Relaxed structures from a DFT study of Mg on Ag's site at the top of the slip by 1/6[11-2] on (111) in Ag (Fm-3m)

They can include metastable forms and reference structures, such as a clean host or a free molecule. Learned potentials proposed many of the starting structures, and made any amorphous part.

A guest at one site (Ag107Mg), relaxed in r2SCAN with the slip held:
108
Lattice="8.7081 -5.0276 0 0 10.0552 0 0.7547 0.4357 21.4072" pbc="T T T"
Ag 5.806 -1.677 1.141
Ag 8.708 -1.676 1.142
Ag 1.452 0.838 1.14
Ag 4.354 0.838 1.142
Ag 7.256 0.838 1.143
Ag 2.903 3.352 1.142
Ag 5.804 3.351 1.141
Ag 8.708 3.352 1.142
Ag 1.451 5.867 1.141
Ag 4.354 5.865 1.143
Ag 7.257 5.865 1.142
Ag 2.903 8.38 1.142
Ag 8.709 -3.353 3.511
Ag 4.357 -0.84 3.51
Ag 7.258 -0.839 3.512
Ag 2.902 1.676 3.511
Ag 5.804 1.675 3.513
Ag 8.708 1.678 3.512
Ag 1.451 4.193 3.51
Ag 4.352 4.189 3.513
Ag 7.254 4.188 3.509
Ag 2.903 6.705 3.512
Ag 5.807 6.702 3.512
Ag 1.451 9.218 3.511
Ag 7.261 -2.516 5.885
Ag 2.902 0.001 5.886
Ag 5.808 -0.004 5.882
Ag 8.71 0.003 5.883
Ag 1.452 2.513 5.886
Ag 4.35 2.511 5.886
Ag 7.252 2.512 5.882
Ag 2.901 5.032 5.882
Ag 5.802 5.025 5.882
Ag 8.709 5.028 5.889
Ag 1.452 7.547 5.885
Ag 4.358 7.541 5.883
Ag 5.807 -1.676 8.256
Ag 8.712 -1.679 8.258
Mg 1.449 0.837 8.268
Ag 4.355 0.835 8.254
Ag 7.258 0.837 8.256
Ag 2.901 3.354 8.254
Ag 5.805 3.351 8.256
Ag 8.707 3.35 8.254
Ag 1.452 5.866 8.256
Ag 4.354 5.867 8.256
Ag 7.255 5.866 8.254
Ag 2.902 8.384 8.258
Ag 6.56 -2.915 10.696
Ag 2.209 -0.405 10.699
Ag 5.109 -0.403 10.698
Ag 8.009 -0.4 10.698
Ag 0.754 2.116 10.699
Ag 3.649 2.107 10.692
Ag 6.558 2.113 10.696
Ag 2.205 4.627 10.698
Ag 5.109 4.623 10.696
Ag 8.019 4.63 10.691
Ag 0.756 7.139 10.696
Ag 3.658 7.136 10.698
Ag 5.108 -2.078 13.069
Ag 8.008 -2.076 13.074
Ag 0.756 0.436 13.071
Ag 3.658 0.436 13.072
Ag 6.56 0.437 13.069
Ag 2.206 2.95 13.072
Ag 5.108 2.949 13.065
Ag 8.012 2.951 13.066
Ag 0.755 5.463 13.069
Ag 3.659 5.462 13.069
Ag 6.561 5.463 13.066
Ag 2.206 7.973 13.074
Ag 8.011 -3.754 15.439
Ag 3.657 -1.24 15.439
Ag 6.559 -1.239 15.44
Ag 2.206 1.274 15.44
Ag 5.109 1.275 15.439
Ag 8.012 1.274 15.438
Ag 0.755 3.787 15.439
Ag 3.659 3.788 15.439
Ag 6.56 3.787 15.437
Ag 2.206 6.299 15.44
Ag 5.109 6.301 15.438
Ag 0.754 8.815 15.439
Ag 6.56 -2.915 17.809
Ag 2.206 -0.403 17.809
Ag 5.108 -0.402 17.809
Ag 8.011 -0.402 17.809
Ag 0.754 2.112 17.809
Ag 3.657 2.112 17.809
Ag 6.56 2.112 17.809
Ag 2.206 4.625 17.809
Ag 5.109 4.625 17.809
Ag 8.011 4.625 17.809
Ag 0.755 7.139 17.809
Ag 3.658 7.139 17.809
Ag 5.109 -2.078 20.18
Ag 8.012 -2.078 20.179
Ag 0.754 0.435 20.179
Ag 3.658 0.436 20.179
Ag 6.56 0.436 20.179
Ag 2.206 2.95 20.179
Ag 5.109 2.95 20.179
Ag 8.011 2.95 20.18
Ag 0.755 5.464 20.18
Ag 3.657 5.464 20.179
Ag 6.56 5.463 20.18
Ag 2.206 7.977 20.179

A guest at one site (Ag107Mg), relaxed in r2SCAN with the slip held:
108
Lattice="8.7081 -5.0276 0 0 10.0552 0 0.7547 0.4357 21.4072" pbc="T T T"
Ag 5.806 -1.675 1.142
Ag 8.709 -1.677 1.141
Ag 1.45 0.837 1.139
Ag 4.354 0.838 1.14
Ag 7.259 0.837 1.139
Ag 2.903 3.352 1.14
Ag 5.805 3.352 1.14
Ag 8.707 3.351 1.142
Ag 1.452 5.865 1.142
Ag 4.354 5.868 1.139
Ag 7.256 5.865 1.142
Ag 2.902 8.38 1.141
Ag 8.707 -3.353 3.512
Ag 4.354 -0.835 3.513
Ag 7.259 -0.838 3.512
Ag 2.903 1.676 3.514
Ag 5.805 1.676 3.513
Ag 8.709 1.674 3.512
Ag 1.454 4.188 3.513
Ag 4.354 4.189 3.513
Ag 7.254 4.188 3.513
Ag 2.903 6.706 3.512
Ag 5.805 6.705 3.512
Ag 1.449 9.217 3.512
Ag 7.257 -2.514 5.884
Ag 2.903 0.002 5.885
Ag 5.804 0.001 5.885
Ag 8.708 0 5.884
Ag 1.453 2.514 5.885
Mg 4.355 2.514 5.887
Ag 7.255 2.514 5.884
Ag 2.903 5.026 5.885
Ag 5.804 5.026 5.884
Ag 8.708 5.028 5.884
Ag 1.451 7.541 5.884
Ag 4.354 7.541 5.884
Ag 5.805 -1.678 8.258
Ag 8.707 -1.674 8.257
Ag 1.454 0.839 8.257
Ag 4.353 0.838 8.257
Ag 7.254 0.84 8.257
Ag 2.902 3.351 8.257
Ag 5.807 3.353 8.257
Ag 8.71 3.353 8.257
Ag 1.449 5.866 8.258
Ag 4.354 5.862 8.257
Ag 7.259 5.867 8.257
Ag 2.904 8.377 8.257
Ag 6.56 -2.917 10.697
Ag 2.207 -0.402 10.697
Ag 5.109 -0.404 10.7
Ag 8.011 -0.402 10.697
Ag 0.755 2.112 10.697
Ag 3.657 2.112 10.699
Ag 6.56 2.111 10.699
Ag 2.205 4.627 10.7
Ag 5.108 4.626 10.699
Ag 8.012 4.626 10.697
Ag 0.754 7.14 10.697
Ag 3.658 7.139 10.697
Ag 5.109 -2.079 13.069
Ag 8.011 -2.078 13.068
Ag 0.755 0.436 13.068
Ag 3.657 0.436 13.069
Ag 6.56 0.435 13.069
Ag 2.206 2.949 13.069
Ag 5.109 2.95 13.069
Ag 8.012 2.95 13.069
Ag 0.754 5.464 13.069
Ag 3.657 5.464 13.069
Ag 6.56 5.463 13.069
Ag 2.206 7.977 13.068
Ag 8.012 -3.754 15.438
Ag 3.658 -1.241 15.438
Ag 6.56 -1.24 15.438
Ag 2.206 1.274 15.438
Ag 5.109 1.274 15.438
Ag 8.011 1.274 15.438
Ag 0.754 3.788 15.438
Ag 3.657 3.788 15.438
Ag 6.56 3.788 15.438
Ag 2.206 6.301 15.438
Ag 5.109 6.301 15.438
Ag 0.755 8.815 15.438
Ag 6.56 -2.916 17.809
Ag 2.206 -0.402 17.809
Ag 5.109 -0.402 17.808
Ag 8.012 -0.402 17.809
Ag 0.755 2.111 17.809
Ag 3.657 2.111 17.808
Ag 6.56 2.112 17.809
Ag 2.206 4.625 17.808
Ag 5.109 4.626 17.809
Ag 8.012 4.625 17.808
Ag 0.755 7.139 17.809
Ag 3.658 7.139 17.809
Ag 5.109 -2.077 20.178
Ag 8.011 -2.078 20.179
Ag 0.754 0.435 20.178
Ag 3.657 0.436 20.178
Ag 6.56 0.436 20.178
Ag 2.206 2.949 20.178
Ag 5.109 2.95 20.177
Ag 8.012 2.95 20.178
Ag 0.755 5.463 20.178
Ag 3.657 5.464 20.178
Ag 6.56 5.463 20.178
Ag 2.206 7.977 20.179

A guest at one site (Ag107Mg), relaxed in r2SCAN with the slip held:
108
Lattice="8.7081 -5.0276 0 0 10.0552 0 0.7547 0.4357 21.4072" pbc="T T T"
Ag 5.808 -1.676 1.142
Ag 8.711 -1.677 1.142
Ag 1.452 0.838 1.142
Ag 4.354 0.838 1.142
Ag 7.258 0.836 1.142
Ag 2.903 3.351 1.142
Ag 5.803 3.35 1.142
Ag 8.706 3.351 1.142
Ag 1.452 5.868 1.142
Ag 4.353 5.867 1.142
Ag 7.255 5.864 1.142
Ag 2.903 8.382 1.142
Ag 8.71 -3.352 3.514
Ag 4.353 -0.836 3.514
Ag 7.257 -0.838 3.514
Mg 2.903 1.676 3.514
Ag 5.804 1.676 3.514
Ag 8.708 1.676 3.514
Ag 1.452 4.188 3.514
Ag 4.353 4.188 3.514
Ag 7.257 4.19 3.514
Ag 2.903 6.703 3.514
Ag 5.805 6.703 3.514
Ag 1.452 9.219 3.514
Ag 7.255 -2.512 5.886
Ag 2.903 0 5.885
Ag 5.803 0.002 5.885
Ag 8.706 0 5.886
Ag 1.451 2.514 5.885
Ag 4.354 2.514 5.885
Ag 7.258 2.515 5.886
Ag 2.903 5.025 5.885
Ag 5.808 5.028 5.886
Ag 8.711 5.029 5.885
Ag 1.452 7.539 5.886
Ag 4.353 7.539 5.886
Ag 5.804 -1.676 8.258
Ag 8.706 -1.675 8.26
Ag 1.452 0.838 8.26
Ag 4.354 0.838 8.26
Ag 7.256 0.839 8.258
Ag 2.903 3.351 8.26
Ag 5.808 3.353 8.26
Ag 8.709 3.352 8.257
Ag 1.451 5.865 8.258
Ag 4.354 5.865 8.258
Ag 7.257 5.866 8.257
Ag 2.903 8.377 8.26
Ag 6.56 -2.916 10.697
Ag 2.206 -0.402 10.697
Ag 5.109 -0.402 10.697
Ag 8.011 -0.402 10.697
Ag 0.755 2.112 10.697
Ag 3.658 2.112 10.698
Ag 6.56 2.111 10.697
Ag 2.206 4.625 10.697
Ag 5.109 4.626 10.697
Ag 8.011 4.625 10.697
Ag 0.755 7.139 10.697
Ag 3.658 7.138 10.697
Ag 5.109 -2.078 13.068
Ag 8.011 -2.078 13.067
Ag 0.755 0.436 13.068
Ag 3.657 0.436 13.068
Ag 6.56 0.436 13.068
Ag 2.206 2.95 13.068
Ag 5.109 2.95 13.068
Ag 8.012 2.95 13.068
Ag 0.754 5.463 13.068
Ag 3.657 5.463 13.068
Ag 6.56 5.463 13.068
Ag 2.206 7.977 13.067
Ag 8.011 -3.754 15.438
Ag 3.657 -1.24 15.437
Ag 6.56 -1.24 15.438
Ag 2.206 1.274 15.437
Ag 5.109 1.274 15.438
Ag 8.012 1.273 15.438
Ag 0.755 3.787 15.437
Ag 3.657 3.788 15.438
Ag 6.56 3.788 15.437
Ag 2.206 6.302 15.438
Ag 5.109 6.301 15.438
Ag 0.754 8.815 15.438
Ag 6.56 -2.916 17.808
Ag 2.206 -0.402 17.807
Ag 5.109 -0.402 17.807
Ag 8.012 -0.403 17.807
Ag 0.755 2.112 17.807
Ag 3.658 2.112 17.807
Ag 6.56 2.112 17.808
Ag 2.206 4.626 17.807
Ag 5.109 4.626 17.808
Ag 8.011 4.625 17.807
Ag 0.755 7.139 17.808
Ag 3.657 7.14 17.807
Ag 5.109 -2.077 20.178
Ag 8.012 -2.079 20.178
Ag 0.753 0.435 20.176
Ag 3.657 0.436 20.176
Ag 6.562 0.435 20.176
Ag 2.206 2.949 20.176
Ag 5.108 2.949 20.176
Ag 8.011 2.949 20.178
Ag 0.756 5.463 20.178
Ag 3.657 5.466 20.176
Ag 6.559 5.463 20.178
Ag 2.206 7.978 20.178

A guest at one site (Ag107Mg), relaxed in r2SCAN with the slip held:
108
Lattice="8.7081 -5.0276 0 0 10.0552 0 0.7547 0.4357 21.4072" pbc="T T T"
Ag 5.805 -1.676 1.143
Ag 8.709 -1.677 1.143
Mg 1.451 0.838 1.143
Ag 4.352 0.838 1.143
Ag 7.257 0.838 1.143
Ag 2.902 3.35 1.143
Ag 5.805 3.352 1.143
Ag 8.709 3.353 1.143
Ag 1.451 5.866 1.143
Ag 4.354 5.865 1.143
Ag 7.259 5.866 1.143
Ag 2.902 8.381 1.143
Ag 8.708 -3.352 3.515
Ag 4.351 -0.836 3.515
Ag 7.254 -0.838 3.515
Ag 2.903 1.676 3.515
Ag 5.807 1.678 3.515
Ag 8.709 1.674 3.515
Ag 1.451 4.187 3.515
Ag 4.356 4.19 3.515
Ag 7.259 4.191 3.515
Ag 2.902 6.701 3.515
Ag 5.804 6.705 3.515
Ag 1.451 9.217 3.515
Ag 7.255 -2.513 5.888
Ag 2.902 0 5.888
Ag 5.805 0.001 5.886
Ag 8.708 -0.001 5.886
Ag 1.451 2.513 5.888
Ag 4.356 2.515 5.889
Ag 7.258 2.514 5.886
Ag 2.903 5.027 5.886
Ag 5.806 5.028 5.886
Ag 8.708 5.028 5.888
Ag 1.451 7.539 5.888
Ag 4.353 7.542 5.886
Ag 5.805 -1.675 8.258
Ag 8.708 -1.676 8.257
Ag 1.451 0.838 8.258
Ag 4.354 0.838 8.257
Ag 7.257 0.838 8.257
Ag 2.903 3.352 8.257
Ag 5.806 3.352 8.258
Ag 8.708 3.352 8.257
Ag 1.451 5.865 8.258
Ag 4.354 5.865 8.257
Ag 7.257 5.866 8.257
Ag 2.903 8.379 8.257
Ag 6.56 -2.916 10.696
Ag 2.206 -0.402 10.696
Ag 5.109 -0.402 10.696
Ag 8.011 -0.402 10.696
Ag 0.755 2.112 10.696
Ag 3.657 2.112 10.696
Ag 6.56 2.112 10.696
Ag 2.206 4.625 10.696
Ag 5.109 4.625 10.696
Ag 8.011 4.625 10.696
Ag 0.755 7.139 10.696
Ag 3.657 7.139 10.696
Ag 5.109 -2.078 13.067
Ag 8.011 -2.078 13.067
Ag 0.754 0.436 13.067
Ag 3.658 0.436 13.067
Ag 6.56 0.436 13.067
Ag 2.206 2.95 13.067
Ag 5.109 2.95 13.067
Ag 8.011 2.95 13.067
Ag 0.755 5.464 13.067
Ag 3.657 5.464 13.067
Ag 6.56 5.463 13.067
Ag 2.206 7.977 13.067
Ag 8.011 -3.754 15.436
Ag 3.658 -1.24 15.436
Ag 6.561 -1.241 15.436
Ag 2.206 1.274 15.436
Ag 5.109 1.274 15.437
Ag 8.011 1.274 15.437
Ag 0.755 3.788 15.436
Ag 3.657 3.788 15.437
Ag 6.559 3.787 15.436
Ag 2.206 6.302 15.436
Ag 5.109 6.301 15.437
Ag 0.755 8.815 15.436
Ag 6.561 -2.917 17.807
Ag 2.206 -0.402 17.805
Ag 5.111 -0.403 17.805
Ag 8.012 -0.402 17.808
Ag 0.755 2.111 17.805
Ag 3.657 2.111 17.806
Ag 6.559 2.111 17.808
Ag 2.206 4.628 17.805
Ag 5.108 4.625 17.808
Ag 8.01 4.624 17.805
Ag 0.754 7.14 17.807
Ag 3.658 7.14 17.808
Ag 5.111 -2.078 20.178
Ag 8.014 -2.08 20.179
Ag 0.755 0.436 20.179
Ag 3.657 0.436 20.179
Ag 6.561 0.434 20.178
Ag 2.206 2.949 20.179
Ag 5.106 2.948 20.179
Ag 8.009 2.949 20.178
Ag 0.755 5.465 20.178
Ag 3.657 5.465 20.178
Ag 6.559 5.462 20.178
Ag 2.206 7.98 20.179

A guest at one site (Ag107Mg), relaxed in r2SCAN with the slip held:
108
Lattice="8.7081 -5.0276 0 0 10.0552 0 0.7547 0.4357 21.4072" pbc="T T T"
Ag 5.803 -1.676 1.144
Ag 8.708 -1.679 1.144
Ag 1.451 0.838 1.144
Ag 4.355 0.84 1.144
Ag 7.257 0.836 1.144
Ag 2.905 3.352 1.144
Ag 5.808 3.353 1.144
Ag 8.708 3.352 1.144
Ag 1.451 5.863 1.144
Ag 4.353 5.867 1.144
Ag 7.257 5.865 1.144
Ag 2.9 8.381 1.144
Ag 8.708 -3.352 3.517
Ag 4.353 -0.837 3.516
Ag 7.257 -0.839 3.515
Ag 2.905 1.677 3.518
Ag 5.806 1.676 3.515
Ag 8.708 1.674 3.518
Ag 1.452 4.189 3.516
Ag 4.355 4.19 3.515
Ag 7.257 4.19 3.517
Ag 2.902 6.704 3.515
Ag 5.803 6.705 3.518
Ag 1.451 9.217 3.517
Ag 7.257 -2.514 5.886
Ag 2.903 0 5.886
Ag 5.805 0 5.885
Ag 8.708 -0.001 5.886
Ag 1.451 2.514 5.886
Ag 4.355 2.514 5.886
Ag 7.257 2.514 5.886
Ag 2.903 5.028 5.885
Ag 5.805 5.028 5.886
Ag 8.708 5.028 5.887
Ag 1.451 7.541 5.886
Ag 4.353 7.542 5.886
Ag 5.805 -1.676 8.256
Ag 8.708 -1.676 8.257
Ag 1.452 0.838 8.257
Ag 4.354 0.838 8.256
Ag 7.257 0.838 8.257
Ag 2.903 3.352 8.256
Ag 5.805 3.352 8.257
Ag 8.708 3.352 8.256
Ag 1.451 5.865 8.256
Ag 4.354 5.866 8.257
Ag 7.257 5.866 8.256
Ag 2.903 8.379 8.257
Ag 6.56 -2.916 10.695
Ag 2.206 -0.402 10.695
Ag 5.109 -0.402 10.695
Ag 8.012 -0.402 10.696
Ag 0.755 2.112 10.695
Ag 3.657 2.112 10.695
Ag 6.56 2.112 10.696
Ag 2.206 4.626 10.695
Ag 5.109 4.625 10.696
Ag 8.011 4.625 10.695
Ag 0.755 7.139 10.695
Ag 3.658 7.139 10.696
Ag 5.109 -2.079 13.066
Ag 8.011 -2.078 13.066
Ag 0.755 0.436 13.065
Ag 3.658 0.436 13.066
Ag 6.56 0.436 13.066
Ag 2.206 2.95 13.066
Ag 5.108 2.949 13.066
Ag 8.011 2.95 13.066
Ag 0.755 5.464 13.066
Ag 3.657 5.463 13.066
Ag 6.56 5.463 13.066
Ag 2.206 7.977 13.066
Ag 8.012 -3.754 15.434
Ag 3.659 -1.241 15.434
Ag 6.561 -1.24 15.437
Ag 2.206 1.273 15.435
Ag 5.108 1.273 15.436
Ag 8.011 1.275 15.436
Ag 0.755 3.79 15.434
Ag 3.656 3.787 15.436
Ag 6.558 3.786 15.434
Ag 2.206 6.302 15.437
Ag 5.11 6.301 15.436
Ag 0.755 8.815 15.434
Ag 6.563 -2.918 17.808
Ag 2.206 -0.402 17.808
Ag 5.11 -0.404 17.807
Ag 8.012 -0.4 17.807
Ag 0.755 2.111 17.808
Ag 3.655 2.11 17.808
Ag 6.558 2.111 17.807
Ag 2.205 4.627 17.807
Ag 5.107 4.624 17.807
Ag 8.012 4.626 17.808
Ag 0.755 7.142 17.808
Ag 3.66 7.139 17.807
Ag 5.109 -2.078 20.18
Ag 8.012 -2.08 20.18
Mg 0.755 0.436 20.18
Ag 3.656 0.436 20.179
Ag 6.56 0.436 20.18
Ag 2.205 2.948 20.179
Ag 5.109 2.95 20.18
Ag 8.012 2.951 20.18
Ag 0.755 5.463 20.18
Ag 3.657 5.463 20.18
Ag 6.562 5.463 20.18
Ag 2.205 7.979 20.18
